Relaxed structures from a DFT study of the reaction Si-F + HF → Si-F + HF of one molecule with one Si-F bond in fluorosilicate glass (SiOF) with 7% F (modelled as Si36F8O68)

They can include metastable forms, forms that only their symmetry keeps from distorting, and reference structures, such as a clean host or a free molecule. Many lattices were held, and may come from another functional. Learned potentials proposed many of the starting structures, and made any amorphous part.

A cell of the film with the gas or its products, at a minimum along the reaction's path (9 F, 1 H, 68 O and 36 Si atoms), relaxed in r2SCAN+rVV10:
114
Lattice="11.7977 -0.0413 0.3888 -0.0411 11.6705 -0.2597 0.3926 -0.262 12.277" pbc="T T T"
O 0.21 0.378 0.249
Si 7.258 6.964 0.232
Si 2.615 4.112 0.327
O 3.995 5.002 0.347
Si 5.733 9.48 0.383
O 3 2.573 0.699
O 9.724 4.288 0.937
O 6.261 8.046 0.87
O 6.705 10.631 0.95
Si 2.755 9.12 1.02
O 4.258 9.668 0.979
Si 6.538 0.555 1.146
O 4.954 0.852 1.247
O 9.618 1.062 1.248
O 1.816 10.412 1.208
Si 0.391 11.132 1.291
O 1.533 4.647 1.393
O 8.147 6.373 1.424
Si 3.992 1.99 1.832
O 11 10.008 1.887
Si 8.68 4.967 1.966
F 10.578 7.479 2.028
O 7.357 4.027 2.09
O 2.534 8.069 2.217
O 7.331 1.204 2.406
O 4.904 3.2 2.39
Si 8.925 1.207 2.68
F 0.406 0.419 2.817
Si 10.747 8.784 2.908
Si 6.055 4.089 3.032
Si 1.239 4.655 2.993
O 3.139 1.443 3.098
F 5.565 5.591 3.114
O 9.36 5.078 3.433
O 0.257 8.631 3.448
O 9.427 2.479 3.491
O 1.171 6.179 3.49
Si 1.605 7.726 3.482
F 9.298 -0.031 3.587
O 11.658 3.86 3.736
O 2.424 3.887 3.784
O 9.452 8.972 3.835
Si 10.097 3.8 4.124
Si 2.775 2.409 4.355
O 6.367 3.579 4.533
O 2.418 8.074 4.822
O 6.294 1.044 5.22
O 1.516 1.846 5.154
O 7.693 10.455 5.158
O 4.059 2.504 5.337
Si 8.854 9.346 5.282
Si 5.66 2.505 5.506
O 9.859 3.759 5.713
F 5.19 10.513 5.756
Si 6.527 11.355 5.792
F 8.209 8.038 5.894
O 0.349 11.393 5.855
O 10.001 9.831 6.303
Si 0.78 1.256 6.446
Si 2.07 8.278 6.375
O 0.55 8.816 6.527
F 5.951 2.927 7.002
O 3.093 9.357 6.988
Si 11.437 10.105 6.986
Si 9.939 2.991 7.134
O 2.237 6.866 7.14
O 11.288 2.107 7.19
O 8.688 1.989 7.361
O 6.884 0.087 7.571
O 1.777 1.328 7.703
O 9.917 4.102 8.297
Si 3.79 9.916 8.318
Si 7.94 0.984 8.394
Si 1.77 6.006 8.419
O 2.634 4.64 8.507
O 5.312 9.394 8.504
O 11.27 10.515 8.545
O 3.791 -0.152 8.589
O 12.008 5.64 8.657
Si 2.773 1.047 8.914
O 8.994 -0.013 9.076
Si 10.556 5.252 9.229
O 9.625 6.574 9.19
O 3.625 2.349 9.282
O 7.222 7.706 9.273
Si 9.995 10.665 9.535
O 7.155 1.785 9.554
O 2.92 9.348 9.602
Si 3.391 3.885 9.714
Si 5.863 8.453 9.706
O 9.345 9.202 9.714
O 2.055 6.832 9.782
Si 8.738 7.726 9.886
O 4.824 4.576 10.056
O 4.636 7.439 10.087
F 1.888 0.6 10.156
H 1.178 9.727 10.164
Si 3.094 7.901 10.37
F 0.459 9.317 10.618
O 10.734 4.653 10.728
O 10.411 11.36 10.919
O 6.137 9.345 11.038
Si 7.406 2.169 11.098
O 2.47 3.905 11.072
O 8.786 2.991 11.19
Si 5.561 4.549 11.509
O 8.654 7.402 11.466
O 11.245 2.186 11.688
O 6.193 3.066 11.665
Si 10.24 3.465 11.7
O 6.752 5.611 11.704
O 2.809 8.073 11.93
O 7.486 0.84 12.009
Si 11.044 0.685 12.286

A cell of the film after the reaction, with the volatile product taken out (8 F, 68 O and 36 Si atoms), relaxed in r2SCAN+rVV10:
112
Lattice="11.7977 -0.0413 0.3888 -0.0411 11.6705 -0.2597 0.3926 -0.262 12.277" pbc="T T T"
Si 7.267 6.96 0.234
O 0.255 0.37 0.255
Si 2.629 4.088 0.328
O 4.001 4.987 0.356
Si 5.747 9.476 0.372
O 3.012 2.552 0.705
O 9.723 4.243 0.884
O 6.272 8.044 0.873
O 4.261 9.658 0.94
O 6.719 10.624 0.947
Si 2.738 9.188 1.045
Si 6.551 0.547 1.13
O 4.967 0.836 1.242
O 9.626 0.95 1.22
Si 0.428 11.198 1.349
O 1.544 4.62 1.393
O 8.183 6.363 1.404
O 1.874 10.514 1.364
Si 4.009 1.973 1.833
Si 8.703 4.942 1.927
O 11.065 10.037 1.917
F 10.627 7.511 1.962
O 7.37 4.02 2.061
O 2.542 8.089 2.206
O 7.352 1.204 2.38
O 4.925 3.182 2.385
Si 8.946 1.171 2.65
F 0.355 0.533 2.831
Si 10.784 8.782 2.893
Si 6.08 4.072 3.02
Si 1.276 4.64 2.998
O 3.165 1.425 3.105
F 5.585 5.572 3.116
O 9.487 2.46 3.405
O 9.4 5.052 3.385
O 1.227 6.167 3.482
Si 1.635 7.72 3.482
O 0.268 8.597 3.458
F 9.287 -0.042 3.603
O 2.463 3.87 3.786
O 11.696 3.853 3.758
O 9.466 8.95 3.79
Si 10.124 3.773 4.086
Si 2.815 2.396 4.364
O 6.414 3.552 4.513
O 2.447 8.07 4.823
O 7.66 10.381 5.107
O 6.343 1.024 5.227
O 1.565 1.835 5.175
Si 8.856 9.311 5.236
O 4.108 2.49 5.335
Si 5.71 2.488 5.499
O 9.835 3.704 5.666
F 5.183 10.527 5.77
Si 6.549 11.32 5.782
O 0.333 11.401 5.84
F 8.255 7.984 5.852
O 9.985 9.843 6.253
Si 2.074 8.32 6.367
Si 0.797 1.25 6.45
O 0.536 8.817 6.464
Si 11.421 10.099 6.946
F 6.01 2.92 6.989
O 3.061 9.44 6.963
Si 9.949 2.975 7.104
O 11.314 2.122 7.173
O 2.244 6.939 7.185
O 8.718 1.959 7.368
O 6.966 0.013 7.558
O 1.764 1.29 7.729
O 9.924 4.114 8.237
Si 3.767 9.953 8.313
Si 7.958 0.963 8.399
O 2.614 4.731 8.549
Si 1.739 6.085 8.454
O 5.274 9.371 8.502
O 11.239 10.466 8.511
O 3.835 -0.11 8.599
O 11.982 5.702 8.653
Si 2.809 1.087 8.918
O 9.017 0.029 9.168
O 3.65 2.423 9.19
Si 10.54 5.243 9.203
O 9.565 6.534 9.19
O 7.147 7.658 9.292
O 7.116 1.761 9.522
Si 9.989 10.619 9.525
O 2.882 9.408 9.575
Si 3.398 3.929 9.705
Si 5.808 8.452 9.727
O 9.295 9.169 9.655
O 1.967 6.924 9.823
Si 8.678 7.697 9.868
O 4.826 4.624 10.06
F 1.975 0.721 10.214
O 4.554 7.501 10.192
Si 3.007 8.012 10.395
O 10.744 4.592 10.678
O 10.512 11.185 10.937
O 6.167 9.359 11.029
Si 7.38 2.154 11.063
O 8.758 2.983 11.133
O 2.49 3.885 11.072
Si 5.563 4.55 11.51
O 8.644 7.409 11.456
O 11.188 2.097 11.633
O 6.173 3.053 11.636
Si 10.224 3.41 11.648
O 6.761 5.597 11.723
O 2.646 8.249 11.938
O 7.485 0.833 11.986
Si 11.066 0.603 12.267

A cell of the film with the gas or its products, at a minimum along the reaction's path (9 F, 1 H, 68 O and 36 Si atoms), relaxed in r2SCAN+rVV10:
114
Lattice="11.7977 -0.0413 0.3888 -0.0411 11.6705 -0.2597 0.3926 -0.262 12.277" pbc="T T T"
Si 7.21 6.915 0.244
O 0.224 0.367 0.291
Si 2.576 4.024 0.362
O 3.939 4.94 0.387
Si 5.709 9.439 0.399
O 2.989 2.489 0.726
H 11.339 6.773 0.742
O 9.684 4.21 0.891
O 6.225 8.002 0.892
Si 2.693 9.17 1.039
O 4.223 9.621 0.964
O 6.682 10.576 0.994
Si 6.508 0.5 1.184
O 9.581 0.913 1.236
O 4.928 0.784 1.326
O 8.138 6.316 1.405
O 1.844 10.499 1.395
Si 0.406 11.196 1.381
O 1.508 4.507 1.462
Si 3.966 1.936 1.882
Si 8.655 4.895 1.93
F 10.514 7.538 1.989
O 11.035 10.037 1.951
O 7.326 3.972 2.074
O 2.47 8.048 2.173
O 7.32 1.157 2.426
O 4.876 3.156 2.425
Si 8.916 1.141 2.672
F 0.335 0.522 2.87
Si 10.735 8.805 2.942
Si 6.04 4.047 3.039
Si 1.238 4.588 3.058
F 5.559 5.553 3.114
O 3.117 1.413 3.16
O 9.459 2.443 3.398
O 9.367 5.031 3.38
O 1.18 6.134 3.481
Si 1.597 7.682 3.471
O 0.223 8.556 3.468
F 9.28 -0.055 3.639
O 11.652 3.826 3.847
O 9.422 8.95 3.835
O 2.417 3.85 3.886
Si 10.068 3.753 4.107
Si 2.795 2.371 4.435
O 6.388 3.552 4.536
O 2.421 8.047 4.799
O 7.633 10.377 5.147
O 6.351 1.035 5.281
O 1.576 1.781 5.269
Si 8.809 9.291 5.287
O 4.103 2.471 5.381
Si 5.702 2.494 5.542
O 9.708 3.683 5.669
F 5.147 10.541 5.774
Si 6.522 11.317 5.82
F 8.187 7.961 5.872
O 0.26 11.386 5.886
O 9.947 9.784 6.309
Si 2.056 8.264 6.351
Si 0.726 1.232 6.506
O 0.531 8.799 6.465
F 6.003 2.95 7.024
O 3.077 9.344 6.961
Si 11.39 10.058 6.985
O 11.244 2.129 7.137
Si 9.869 2.966 7.108
O 2.183 6.852 7.123
O 8.658 1.938 7.408
O 6.934 -0.027 7.605
O 1.606 1.274 7.848
O 9.855 4.118 8.222
Si 3.745 9.944 8.294
Si 7.924 0.929 8.442
Si 1.688 6.062 8.441
O 3.766 -0.118 8.508
O 5.261 9.399 8.524
O 2.546 4.702 8.587
O 11.215 10.394 8.556
O 11.928 5.681 8.664
Si 2.75 1.053 8.943
O 9.013 0.013 9.191
O 3.589 2.394 9.192
Si 10.484 5.225 9.204
O 9.52 6.525 9.198
O 7.102 7.646 9.305
O 7.066 1.702 9.568
O 2.862 9.442 9.569
Si 9.962 10.585 9.559
Si 3.33 3.892 9.735
Si 5.772 8.456 9.742
O 9.238 9.153 9.697
O 1.94 6.969 9.754
Si 8.628 7.675 9.886
O 4.758 4.588 10.09
O 4.511 7.511 10.186
F 2.019 0.638 10.285
Si 2.964 8.034 10.373
O 10.66 4.537 10.66
O 10.492 11.146 10.97
Si 7.322 2.106 11.107
O 2.435 3.817 11.107
O 6.139 9.34 11.058
O 8.704 2.924 11.176
Si 5.497 4.507 11.537
O 8.591 7.365 11.471
O 11.149 2.064 11.644
O 6.115 3.013 11.665
Si 10.176 3.372 11.655
O 6.698 5.556 11.741
O 2.601 8.283 11.913
O 7.419 0.788 12.035
F 0.496 6.156 11.993
Si 11.031 0.577 12.29

A cell of the film with the gas or its products, at a minimum along the reaction's path (9 F, 1 H, 68 O and 36 Si atoms), relaxed in r2SCAN+rVV10:
114
Lattice="11.7977 -0.0413 0.3888 -0.0411 11.6705 -0.2597 0.3926 -0.262 12.277" pbc="T T T"
O 0.216 0.325 0.288
Si 7.229 6.922 0.253
Si 2.599 4.056 0.357
O 3.97 4.96 0.375
Si 5.713 9.448 0.407
O 2.986 2.519 0.734
O 9.709 4.2 0.916
O 6.253 8.015 0.899
O 4.233 9.623 0.989
O 6.692 10.594 0.973
Si 2.709 9.145 1.092
Si 6.524 0.519 1.16
O 4.94 0.805 1.267
O 9.596 0.913 1.271
O 1.522 4.582 1.432
O 8.161 6.315 1.402
O 1.835 10.466 1.403
Si 0.397 11.165 1.388
Si 3.982 1.941 1.862
Si 8.678 4.898 1.947
F 10.543 7.514 1.995
O 11.019 10.027 1.992
O 7.344 3.98 2.078
O 2.526 8.054 2.262
O 7.316 1.171 2.417
O 4.895 3.154 2.411
Si 8.91 1.14 2.696
F 0.346 0.517 2.858
Si 6.057 4.038 3.041
Si 1.248 4.596 3.036
Si 10.744 8.763 2.952
O 3.147 1.387 3.137
F 5.574 5.543 3.132
O 9.447 2.434 3.445
O 9.369 5.025 3.407
O 1.205 6.122 3.522
Si 1.609 7.675 3.526
O 0.236 8.544 3.491
F 9.242 -0.064 3.664
O 2.426 3.82 3.83
O 11.662 3.818 3.792
O 9.434 8.918 3.862
Si 10.089 3.748 4.12
Si 2.796 2.347 4.403
O 6.394 3.522 4.534
O 2.41 8.027 4.873
O 1.563 1.764 5.224
O 7.61 10.333 5.158
O 6.337 1.001 5.273
Si 8.812 9.273 5.304
O 4.095 2.456 5.363
Si 5.695 2.464 5.531
O 9.796 3.692 5.698
F 5.135 10.528 5.823
Si 6.517 11.293 5.831
F 8.215 7.942 5.916
O 0.277 11.362 5.893
O 9.932 9.808 6.329
Si 2.031 8.282 6.414
Si 0.763 1.207 6.492
O 0.49 8.774 6.496
F 5.992 2.913 7.016
O 3.009 9.413 7.006
Si 11.379 10.056 7.005
Si 9.922 2.952 7.131
O 11.292 2.106 7.18
O 2.214 6.908 7.24
O 8.692 1.931 7.391
O 6.948 -0.021 7.606
O 1.71 1.239 7.787
O 9.897 4.079 8.275
Si 7.945 0.937 8.432
Si 3.713 9.904 8.365
Si 1.702 6.039 8.496
O 5.223 9.321 8.544
O 2.556 4.667 8.568
O 11.215 10.405 8.576
O 3.785 -0.16 8.666
O 11.941 5.683 8.684
Si 2.761 1.041 8.972
O 9.02 0.021 9.197
O 3.61 2.375 9.229
Si 10.507 5.215 9.238
O 9.513 6.494 9.217
O 7.094 7.599 9.348
O 7.098 1.734 9.552
O 2.831 9.343 9.619
Si 9.952 10.578 9.569
Si 3.35 3.885 9.731
O 9.199 9.153 9.656
Si 5.76 8.409 9.772
O 1.958 6.838 9.88
Si 8.633 7.666 9.881
O 4.779 4.588 10.075
O 4.519 7.456 10.249
F 1.932 0.692 10.276
Si 2.964 7.952 10.448
O 10.716 4.561 10.713
O 10.447 11.132 10.995
Si 7.352 2.131 11.093
O 2.451 3.846 11.104
O 6.128 9.327 11.064
O 8.725 2.966 11.168
Si 5.523 4.524 11.521
O 8.638 7.383 11.491
F 11.297 8.002 11.493
O 11.146 2.046 11.66
O 6.143 3.033 11.656
Si 10.199 3.371 11.677
O 6.722 5.58 11.722
H 10.504 7.741 11.926
O 7.46 0.813 12.021
O 2.627 8.191 11.994
Si 11.023 0.555 12.307

A cell of the film with the gas or its products, at a minimum along the reaction's path (9 F, 1 H, 68 O and 36 Si atoms), relaxed in r2SCAN+rVV10:
114
Lattice="11.7977 -0.0413 0.3888 -0.0411 11.6705 -0.2597 0.3926 -0.262 12.277" pbc="T T T"
O 0.237 0.238 0.234
Si 7.258 6.848 0.26
Si 2.615 3.987 0.381
O 3.99 4.886 0.392
Si 5.749 9.374 0.437
F 9.298 9.466 0.581
O 2.994 2.457 0.785
O 9.781 4.153 0.897
O 6.315 7.952 0.924
O 4.27 9.501 1.022
O 6.688 10.543 1.004
Si 6.547 0.462 1.147
Si 2.714 9.155 1.088
O 4.965 0.759 1.249
O 9.626 0.872 1.222
O 1.529 4.526 1.441
O 8.242 6.27 1.377
O 1.97 10.559 1.372
Si 0.516 11.233 1.398
Si 4.032 1.891 1.883
Si 8.75 4.852 1.925
O 7.406 3.944 2.039
F 10.71 7.552 1.951
O 2.407 8.076 2.24
O 11.22 10.097 2.205
O 7.353 1.137 2.383
O 4.961 3.111 2.392
F 0.508 0.717 2.747
Si 8.948 1.097 2.65
Si 6.118 4.015 3
Si 10.793 8.759 2.974
Si 1.282 4.54 3.05
F 5.627 5.52 3.052
O 3.262 1.337 3.196
O 9.495 2.397 3.386
O 9.428 4.982 3.389
O 1.256 6.064 3.531
Si 1.585 7.633 3.549
F 9.283 -0.092 3.633
O 0.18 8.438 3.627
O 2.474 3.765 3.821
O 11.703 3.765 3.842
O 9.414 8.885 3.786
Si 10.12 3.692 4.107
Si 2.882 2.321 4.433
O 6.464 3.542 4.504
O 2.449 7.979 4.861
O 7.66 10.347 5.146
O 6.392 1.014 5.214
Si 8.831 9.247 5.242
O 1.676 1.72 5.276
O 4.175 2.496 5.39
Si 5.78 2.482 5.509
O 9.769 3.612 5.674
F 5.154 10.527 5.693
O 0.34 11.305 5.838
Si 6.531 11.297 5.767
F 8.203 7.934 5.864
O 9.993 9.736 6.244
Si 2.09 8.243 6.405
Si 0.805 1.146 6.485
O 0.554 8.74 6.522
Si 11.418 10.009 6.947
F 6.124 2.92 6.988
O 3.096 9.363 6.974
O 11.316 2.037 7.105
Si 9.941 2.869 7.098
O 2.258 6.875 7.247
O 8.733 1.836 7.395
O 6.872 -0.01 7.561
O 1.663 1.171 7.843
O 9.948 3.998 8.242
Si 3.758 9.892 8.338
Si 7.919 0.869 8.41
Si 1.71 6.035 8.506
O 11.201 10.398 8.5
O 3.815 -0.172 8.609
O 2.563 4.669 8.618
O 5.267 9.325 8.562
O 11.951 5.67 8.673
Si 2.784 1.007 8.969
O 8.917 -0.147 9.152
O 3.617 2.36 9.184
Si 10.528 5.141 9.207
O 9.498 6.394 9.191
O 7.107 7.573 9.317
O 7.128 1.698 9.545
Si 9.956 10.518 9.517
O 2.85 9.348 9.582
Si 3.364 3.849 9.746
O 9.314 9.039 9.674
Si 8.646 7.587 9.846
Si 5.778 8.38 9.775
O 1.921 6.874 9.879
O 4.797 4.54 10.095
O 4.511 7.442 10.226
F 2.037 0.646 10.316
Si 2.966 7.969 10.431
O 10.746 4.496 10.682
O 10.482 11.138 10.896
Si 7.385 2.068 11.092
O 2.477 3.771 11.124
O 6.164 9.25 11.091
O 8.762 2.897 11.183
Si 5.542 4.454 11.538
O 8.632 7.314 11.457
O 11.204 1.999 11.636
O 6.173 2.968 11.658
Si 10.246 3.311 11.663
O 6.739 5.514 11.741
O 7.478 0.733 11.995
O 2.617 8.241 11.97
Si 11.055 0.498 12.264
H 9.417 8.485 12.3

A cell of the film after the reaction, with the volatile product taken out (8 F, 68 O and 36 Si atoms), relaxed in r2SCAN+rVV10:
112
Lattice="11.7977 -0.0413 0.3888 -0.0411 11.6705 -0.2597 0.3926 -0.262 12.277" pbc="T T T"
O 0.253 0.317 0.31
Si 7.259 6.892 0.253
Si 2.626 4.02 0.355
O 3.997 4.922 0.379
Si 5.746 9.408 0.394
O 3.019 2.483 0.718
O 9.731 4.176 0.901
O 6.27 7.977 0.9
O 4.262 9.594 0.967
O 6.721 10.556 0.962
Si 2.743 9.108 1.064
Si 6.553 0.48 1.158
O 9.615 0.881 1.246
O 4.969 0.767 1.27
O 1.546 4.539 1.431
O 8.175 6.285 1.415
O 1.866 10.424 1.383
Si 0.422 11.112 1.383
Si 4.008 1.906 1.854
Si 8.701 4.867 1.939
O 11.055 9.951 1.928
F 10.618 7.423 2.002
O 7.373 3.935 2.068
O 2.552 8.003 2.221
O 7.347 1.127 2.418
O 4.921 3.117 2.41
Si 8.943 1.098 2.68
F 0.354 0.416 2.89
Si 10.784 8.704 2.917
Si 6.091 3.992 3.038
Si 1.274 4.565 3.035
O 3.157 1.361 3.122
F 5.61 5.496 3.143
O 9.489 2.386 3.432
O 9.392 4.981 3.399
F 9.249 11.555 3.371
O 1.228 6.095 3.51
Si 1.643 7.646 3.499
O 0.28 8.53 3.468
O 2.456 3.798 3.833
O 11.69 3.787 3.797
O 9.477 8.875 3.829
Si 10.114 3.706 4.11
Si 2.825 2.321 4.394
O 6.436 3.466 4.526
O 2.455 8.001 4.839
O 7.664 10.296 5.14
O 1.593 1.745 5.221
O 6.368 0.949 5.273
O 4.13 2.413 5.346
Si 8.863 9.231 5.274
Si 5.729 2.414 5.523
O 9.806 3.648 5.686
F 5.192 10.462 5.818
Si 6.566 11.242 5.824
F 8.267 7.9 5.888
O 0.325 11.333 5.878
O 9.984 9.768 6.298
Si 2.08 8.245 6.383
Si 0.791 1.182 6.484
O 0.542 8.744 6.48
F 6.017 2.864 7.01
O 3.067 9.364 6.982
Si 11.425 10.023 6.98
Si 9.94 2.915 7.12
O 11.309 2.068 7.165
O 2.249 6.862 7.198
O 8.716 1.894 7.396
O 6.997 -0.078 7.6
O 1.723 1.23 7.789
O 9.921 4.052 8.256
Si 3.765 9.887 8.332
Si 7.976 0.892 8.434
Si 1.737 6.014 8.468
O 5.276 9.317 8.524
O 3.817 -0.176 8.611
O 2.601 4.652 8.57
O 11.255 10.376 8.55
O 11.978 5.641 8.666
Si 2.79 1.013 8.956
O 9.054 -0.017 9.205
O 3.634 2.348 9.228
Si 10.541 5.178 9.222
O 9.568 6.471 9.219
O 7.15 7.598 9.304
O 7.12 1.683 9.552
O 2.883 9.339 9.593
Si 10.005 10.549 9.56
Si 3.383 3.858 9.732
Si 5.809 8.387 9.741
O 9.289 9.11 9.683
O 1.968 6.854 9.836
Si 8.676 7.635 9.889
O 4.812 4.554 10.081
O 4.557 7.428 10.191
F 1.979 0.631 10.262
Si 3.012 7.939 10.406
O 10.754 4.519 10.694
O 10.533 11.102 10.977
Si 7.381 2.092 11.089
O 2.477 3.823 11.102
O 6.161 9.285 11.051
O 8.757 2.925 11.151
Si 5.554 4.485 11.528
O 8.635 7.346 11.477
O 11.184 2.022 11.655
O 6.172 2.992 11.655
Si 10.228 3.341 11.666
O 6.749 5.538 11.734
O 7.489 0.777 12.021
O 2.665 8.166 11.954
Si 11.066 0.532 12.302

A cell of the film after the gas was taken out (8 F, 68 O and 36 Si atoms), relaxed in r2SCAN+rVV10:
112
Lattice="11.7977 -0.0413 0.3888 -0.0411 11.6705 -0.2597 0.3926 -0.262 12.277" pbc="T T T"
O 0.207 0.35 0.292
Si 7.22 6.933 0.252
Si 2.581 4.06 0.361
O 3.955 4.957 0.383
Si 5.701 9.445 0.397
O 2.965 2.525 0.743
O 9.696 4.215 0.895
O 6.23 8.016 0.902
O 4.218 9.627 0.972
O 6.674 10.597 0.961
Si 6.508 0.521 1.147
Si 2.694 9.157 1.072
O 9.574 0.933 1.234
O 4.925 0.812 1.257
O 1.5 4.593 1.429
O 8.148 6.333 1.409
O 1.831 10.484 1.388
Si 0.386 11.17 1.38
Si 3.971 1.946 1.863
Si 8.669 4.913 1.932
O 11.023 10.01 1.946
F 10.592 7.483 1.985
O 7.337 3.988 2.06
O 2.493 8.055 2.229
O 7.305 1.173 2.402
O 4.892 3.156 2.409
Si 8.9 1.146 2.668
F 0.323 0.5 2.868
Si 10.743 8.752 2.918
Si 6.055 4.045 3.029
Si 1.232 4.606 3.034
O 3.143 1.395 3.143
F 5.564 5.547 3.123
O 9.441 2.433 3.425
O 9.362 5.026 3.392
O 1.183 6.133 3.518
Si 1.591 7.686 3.509
O 0.225 8.567 3.486
F 9.248 -0.069 3.616
O 2.417 3.833 3.82
O 11.651 3.82 3.796
O 9.422 8.917 3.812
Si 10.074 3.748 4.106
Si 2.798 2.367 4.402
O 6.406 3.533 4.521
O 2.406 8.037 4.848
O 7.62 10.356 5.126
O 1.576 1.788 5.241
O 6.33 1.012 5.254
Si 8.813 9.283 5.258
O 4.101 2.487 5.354
Si 5.702 2.479 5.517
O 9.764 3.691 5.682
F 5.142 10.524 5.782
Si 6.517 11.301 5.803
F 8.208 7.958 5.875
O 0.287 11.376 5.871
O 9.943 9.813 6.274
Si 2.033 8.293 6.391
Si 0.754 1.222 6.489
O 0.495 8.788 6.485
F 6.005 2.92 7.004
O 3.019 9.421 6.977
Si 11.378 10.068 6.971
Si 9.901 2.955 7.114
O 11.272 2.112 7.154
O 2.21 6.921 7.223
O 8.68 1.929 7.388
O 6.933 -0.018 7.584
O 1.665 1.257 7.811
O 9.881 4.088 8.253
Si 3.711 9.929 8.335
Si 7.922 0.937 8.423
Si 1.687 6.062 8.481
O 5.22 9.353 8.529
O 11.194 10.426 8.537
O 3.772 -0.134 8.624
O 2.551 4.701 8.58
O 11.929 5.692 8.663
Si 2.747 1.057 8.967
O 8.985 0.013 9.197
O 3.591 2.396 9.218
Si 10.493 5.221 9.217
O 9.51 6.506 9.209
O 7.093 7.633 9.306
O 7.075 1.736 9.541
O 2.822 9.375 9.589
Si 9.947 10.589 9.55
Si 3.339 3.902 9.735
Si 5.754 8.424 9.747
O 9.237 9.146 9.671
O 1.909 6.892 9.858
Si 8.622 7.673 9.882
O 4.769 4.596 10.085
O 4.499 7.471 10.204
F 1.954 0.686 10.287
Si 2.953 7.982 10.416
O 10.707 4.565 10.69
O 10.476 11.146 10.965
Si 7.338 2.132 11.082
O 8.715 2.964 11.15
O 2.437 3.856 11.107
O 6.112 9.323 11.054
Si 5.512 4.524 11.532
O 8.589 7.389 11.471
O 11.145 2.064 11.64
O 6.13 3.03 11.653
Si 10.187 3.382 11.659
O 6.708 5.575 11.741
O 7.445 0.811 12.006
O 2.605 8.222 11.962
Si 11.022 0.575 12.288

A cell of the film with the gas or its products, at a minimum along the reaction's path (9 F, 1 H, 68 O and 36 Si atoms), relaxed in r2SCAN+rVV10:
114
Lattice="11.5914 -0.0916 -0.1831 -0.0939 12.4355 0.1593 -0.1826 0.161 11.8605" pbc="T T T"
O 4.98 0.108 -0.047
Si 0.838 7.552 0.232
O 2.042 8.643 0.238
O 10.703 0.855 0.283
F 5.939 7.3 0.256
Si 8.899 4.277 0.416
O 1.458 6.074 0.439
O 8.888 11.268 0.561
Si 10.44 11.69 0.582
Si 2.876 5.389 0.747
Si 7.433 10.632 0.738
O 7.83 3.255 1.066
Si 6.242 3.081 1.23
O 7.559 9.085 1.206
O 2.644 3.891 1.293
O 11.418 7.809 1.253
Si 5.47 0.146 1.5
O 9.491 5.209 1.587
Si 6.601 7.841 1.588
O 6.014 1.623 1.838
O 6.547 11.472 1.818
F 3.604 6.255 1.856
O 11.087 11.291 1.997
F 5.682 4.161 2.239
O 7.413 6.635 2.278
F 0.892 2.345 2.413
O 5.447 8.317 2.607
Si 2.165 3.247 2.689
O 4.144 12.327 2.674
Si 8.791 6.005 2.82
Si 11.241 7.748 2.862
O 9.777 7.198 3.241
O 3.35 2.324 3.253
O 11.289 9.209 3.514
Si 10.735 10.719 3.458
Si 3.672 0.818 3.727
O 1.763 4.41 3.708
O 0.786 6.875 3.677
O 9.142 10.892 3.747
O 8.585 5.04 4.103
Si 5.251 7.91 4.159
O 2.31 0.176 4.262
F 5.257 6.341 4.29
Si 0.962 5.524 4.542
O 3.85 8.478 4.702
O 11.117 4.846 4.777
O -0.108 11.604 4.828
O 6.812 11.78 4.752
O 4.78 0.843 4.904
O 6.48 8.557 4.987
Si 8.353 11.394 5.079
Si 9.614 4.484 5.238
O 9.477 2.879 5.328
Si 1.382 11.675 5.42
O 9.212 0.237 5.53
O 2.021 10.196 5.479
Si 5.521 12.043 5.691
Si 3.463 9.57 5.824
O 4.572 10.745 5.803
O 1.826 5.856 5.865
O 8.297 10.149 6.119
Si 9.611 1.594 6.297
Si 7.405 8.81 6.275
O 8.37 7.553 6.46
O 9.331 5.152 6.69
O 11.125 1.533 6.871
O 1.38 12.3 6.903
F 5.576 6.193 6.976
O 3.002 3.869 7.217
O 6.026 12.412 7.177
Si 2.194 5.261 7.306
O 3.397 8.867 7.27
O 8.564 1.778 7.5
Si 8.947 6.49 7.514
F 6.498 9.008 7.561
Si 0.723 0.827 7.806
O 4.391 1.707 7.884
H 5.28 6.073 7.86
F 0.842 4.971 8.099
O 3.032 6.371 8.136
O 10.214 7.161 8.241
Si 5.482 0.616 8.35
Si 3.188 2.683 8.317
O 1.055 8.084 8.256
O 1.82 1.84 8.418
Si 2.663 7.943 8.357
O 7.853 6.188 8.661
Si 11.286 8.109 8.943
Si 8.046 2.072 8.976
O 10.86 9.683 8.995
O -0.02 12.347 9.129
O 6.661 1.284 9.23
O 7.789 3.64 9.162
O 4.698 11.916 9.438
O 3.59 3.396 9.713
O 5.679 5.122 9.69
Si 7.314 5.08 9.679
O 3.139 8.374 9.833
Si 0.06 10.969 9.956
O 9.147 1.598 10.05
O 1.617 10.529 10.112
F 0.05 2.471 10.414
Si 4.545 4.356 10.587
O -0.095 7.728 10.665
Si 2.633 9.512 10.869
Si 10.3 2.148 11.034
Si 4.948 11.453 10.962
O 7.948 5.327 11.154
O 6.455 10.892 11.18
O 11.018 11.095 11.238
O 3.627 5.47 11.303
O 3.911 10.303 11.404
O 9.925 3.586 11.646
O 5.322 3.445 11.675
